Relaxed structures from a DFT study of interstitial B in SiC (P63mc)

They can include metastable forms and reference structures, such as a clean host or a free molecule. Learned potentials proposed many of the starting structures, and made any amorphous part.

A periodic cell (BC48Si48, net moment 1 μB), relaxed in DD-RSH-CAM:
97
Lattice="0 0 10.0772 9.2335 5.3309 0 0 10.6619 0" pbc="T T T"
B 0.359 10.446 1.468
C 1.53 2.634 1.883
C 0.011 5.327 1.882
C 3.081 5.298 1.873
C 6.113 5.329 1.874
C 1.586 7.906 1.869
C 4.63 7.988 1.884
C 7.673 8.034 1.874
C 3.172 10.666 1.87
C 6.181 10.673 1.874
C 4.624 13.317 1.882
C 7.718 13.349 1.883
Si 1.544 4.436 2.51
Si 4.595 4.425 2.509
Si 0.014 7.101 2.524
Si 3.112 7.056 2.512
Si 6.163 7.102 2.523
Si 1.761 9.639 2.531
Si 4.673 9.768 2.512
Si 7.694 9.798 2.508
Si 3.088 12.427 2.524
Si 6.162 12.434 2.51
C 8.928 5.51 2.625
Si 7.514 4.398 2.652
Si 9.179 7.287 2.654
C 4.602 4.433 4.403
C 1.548 4.459 4.402
C 0.002 7.111 4.414
C 3.098 7.093 4.402
C 6.174 7.096 4.419
C 1.579 9.747 4.401
C 4.636 9.761 4.402
C 7.693 9.79 4.403
C 3.075 12.434 4.415
C 6.146 12.421 4.402
C 0.011 1.892 4.518
C 7.601 15.035 4.516
Si 9.211 5.344 4.886
Si 0.005 5.333 5.03
Si 3.083 5.329 5.034
Si 1.56 7.981 5.025
Si 4.631 7.988 5.03
Si 3.1 10.65 5.025
Si 6.159 10.657 5.034
Si 4.618 13.321 5.03
Si 1.564 2.706 5.064
Si 6.121 5.319 5.068
Si 7.686 8.033 5.069
Si 7.672 13.285 5.063
C 1.564 2.687 6.924
C 0.008 5.324 6.919
C 3.089 5.324 6.923
C 6.14 5.328 6.935
C 1.561 7.977 6.898
C 4.623 7.992 6.92
C 7.688 8.011 6.935
C 0.01 10.656 6.864
C 3.104 10.651 6.898
C 6.165 10.655 6.923
C 4.626 13.322 6.919
C 7.688 13.293 6.924
Si 1.55 6.207 7.546
Si 7.692 6.221 7.5
Si 0.009 8.855 7.47
Si 3.087 8.88 7.542
Si 4.632 11.546 7.546
Si 1.568 11.558 7.472
Si 0.011 3.551 7.551
Si 3.096 3.553 7.562
Si 4.618 6.221 7.562
Si 6.154 8.883 7.562
Si 7.705 11.534 7.562
Si 6.164 14.207 7.55
C 0.014 8.812 9.34
C 1.607 11.575 9.342
C 0.013 3.549 9.445
C 1.556 6.202 9.438
C 7.689 6.224 9.394
C 3.088 8.88 9.441
C 4.64 11.545 9.438
C 6.167 14.208 9.444
C 3.095 3.546 9.454
C 4.625 6.217 9.453
C 6.162 8.88 9.452
C 7.709 11.54 9.454
Si 0.045 10.634 9.722
Si 1.552 7.977 10.049
Si 3.099 10.659 10.048
Si 1.545 2.653 10.055
Si 0.013 5.325 10.071
Si 3.091 5.319 10.068
Si 6.167 5.32 10.06
Si 4.626 7.99 10.074
Si 7.709 7.992 10.06
Si 6.171 10.656 10.068
Si 4.629 13.318 10.071
Si 7.709 13.327 10.055

A periodic cell (BC48Si48, charge -1), relaxed in DD-RSH-CAM:
97
Lattice="0 0 10.0772 9.2335 5.3309 0 0 10.6619 0" pbc="T T T"
B 0.329 10.451 1.627
C 1.524 2.63 1.882
C 0.015 5.329 1.882
C 3.083 5.285 1.87
C 6.088 5.325 1.852
C 1.614 7.87 1.859
C 4.642 7.982 1.883
C 7.66 8.062 1.852
C 3.207 10.659 1.861
C 6.189 10.681 1.87
C 4.625 13.311 1.881
C 7.723 13.356 1.881
Si 1.545 4.43 2.51
Si 4.591 4.418 2.503
Si 3.125 7.042 2.51
Si 0.026 7.108 2.519
Si 6.182 7.091 2.517
Si 1.794 9.613 2.498
Si 4.687 9.765 2.51
Si 7.696 9.807 2.503
Si 3.085 12.414 2.52
Si 6.168 12.438 2.51
Si 7.493 4.422 2.641
Si 9.146 7.3 2.644
C 8.864 5.554 2.82
C 4.596 4.432 4.399
C 1.555 4.468 4.402
C 0.007 7.11 4.412
C 3.106 7.085 4.401
C 6.181 7.093 4.414
C 1.617 9.724 4.376
C 4.646 9.76 4.401
C 7.69 9.799 4.399
C 3.077 12.431 4.413
C 6.143 12.413 4.402
C 0.02 1.952 4.522
C 7.559 14.999 4.519
Si 9.202 5.353 4.712
Si 0.007 5.333 5.024
Si 3.086 5.329 5.031
Si 1.569 7.986 5.019
Si 4.637 7.985 5.021
Si 3.097 10.64 5.019
Si 6.159 10.656 5.032
Si 4.619 13.319 5.025
Si 1.569 2.714 5.069
Si 6.122 5.31 5.065
Si 7.692 8.04 5.066
Si 7.67 13.278 5.067
C 0.011 10.656 6.83
C 1.569 2.681 6.934
C 0.009 5.322 6.915
C 3.089 5.323 6.922
C 6.14 5.328 6.934
C 1.559 7.978 6.898
C 4.623 7.991 6.913
C 7.686 8.011 6.935
C 3.1 10.651 6.899
C 6.165 10.655 6.922
C 4.629 13.322 6.916
C 7.697 13.292 6.932
Si 0.013 3.547 7.546
Si 1.55 6.21 7.542
Si 7.711 6.211 7.491
Si 0.013 8.883 7.476
Si 3.085 8.88 7.538
Si 1.545 11.541 7.479
Si 4.628 11.545 7.542
Si 6.17 14.207 7.545
Si 3.098 3.55 7.563
Si 4.619 6.221 7.557
Si 6.154 8.882 7.557
Si 7.707 11.535 7.563
C 0.013 3.55 9.441
C 1.554 6.199 9.431
C 4.618 6.218 9.445
C 7.682 6.228 9.389
C 0.018 8.833 9.362
C 3.09 8.878 9.438
C 6.156 8.885 9.445
C 4.64 11.548 9.432
C 1.589 11.561 9.367
C 6.168 14.206 9.441
C 3.094 3.544 9.455
C 7.711 11.541 9.455
Si 0.022 10.645 9.851
Si 6.162 5.324 10.049
Si 1.553 7.975 10.049
Si 7.702 7.995 10.049
Si 3.099 10.659 10.05
Si 1.542 2.645 10.058
Si 0.014 5.323 10.071
Si 3.088 5.317 10.066
Si 4.626 7.99 10.074
Si 6.171 10.659 10.066
Si 4.63 13.317 10.07
Si 7.716 13.333 10.057

A periodic cell (BC48Si48, charge +2, atomic moments summing to 0.5 μB), relaxed in r2SCAN:
97
Lattice="0 0 10.0772 9.2335 5.3309 0 0 10.6619 0" pbc="T T T"
Si 1.54 2.66 0.022
Si 4.641 2.679 0.01
Si 0 5.303 0.01
Si 3.079 5.305 0.01
Si 6.133 5.344 0.01
Si 4.613 7.999 0.022
Si 7.673 8.01 0.01
Si 6.179 10.675 0.01
Si 7.699 13.328 0.022
Si 9.111 5.4 0.095
Si 1.538 7.856 0.095
Si 3.202 10.733 0.096
C 1.54 2.65 1.89
C 0.001 5.323 1.891
C 3.076 5.324 1.891
C 6.149 5.335 1.891
C 9.222 5.336 1.92
C 1.538 7.983 1.92
C 4.604 8.004 1.89
C 7.688 7.998 1.89
C 3.088 10.668 1.92
C 6.161 10.666 1.89
C 4.623 13.329 1.89
C 7.706 13.333 1.891
Si 3.086 1.793 2.542
Si 1.538 4.439 2.527
Si 4.615 4.441 2.53
Si 7.673 4.439 2.542
Si 3.087 7.091 2.542
Si 6.152 7.108 2.527
Si 9.223 7.124 2.541
Si 1.537 9.772 2.532
Si 4.635 9.772 2.542
Si 7.693 9.772 2.53
Si 6.156 12.439 2.527
Si 9.221 12.421 2.542
C 3.081 1.784 4.42
C 1.539 4.44 4.416
C 4.617 4.442 4.417
C 7.686 4.44 4.419
C 3.083 7.101 4.419
C 6.154 7.108 4.416
C 9.231 7.115 4.418
C 1.538 9.772 4.414
C 4.625 9.771 4.42
C 7.695 9.772 4.417
C 6.157 12.439 4.416
C 9.228 12.431 4.419
Si 1.539 2.668 5.038
Si 4.623 2.67 5.042
Si -0.001 5.323 5.043
Si 3.079 5.324 5.042
Si 6.15 5.333 5.043
Si 9.224 5.336 5.021
Si 1.539 7.984 5.021
Si 4.62 7.994 5.038
Si 7.69 8 5.042
Si 3.088 10.667 5.02
Si 6.164 10.664 5.042
Si 7.693 13.325 5.039
C 1.538 2.66 6.929
C 0 5.322 6.931
C 3.078 5.322 6.931
C 6.149 5.333 6.932
C 9.217 5.339 6.905
C 1.539 7.976 6.905
C 4.613 7.996 6.929
C 7.688 7.999 6.931
C 3.094 10.67 6.904
C 6.161 10.665 6.93
C 4.623 13.329 6.93
C 7.699 13.328 6.929
Si 3.082 3.545 7.549
Si 6.162 3.559 7.55
Si 1.54 6.204 7.54
Si 7.683 6.226 7.54
Si 0.016 8.893 7.493
Si 3.064 8.893 7.492
Si 6.15 8.891 7.549
Si 9.231 8.876 7.55
Si 1.54 11.533 7.492
Si 4.629 11.556 7.54
Si 7.703 11.551 7.55
Si 4.609 6.22 7.55
B 1.543 9.775 9.209
C 1.54 6.18 9.446
C 7.661 6.24 9.446
C 0.106 8.946 9.433
C 2.974 8.947 9.432
C 1.541 11.428 9.432
C 4.653 11.571 9.446
C 0.001 3.521 9.452
C 3.081 3.525 9.451
C 6.185 3.571 9.452
C 4.589 6.234 9.452
C 6.131 8.902 9.451
C 7.723 11.565 9.452
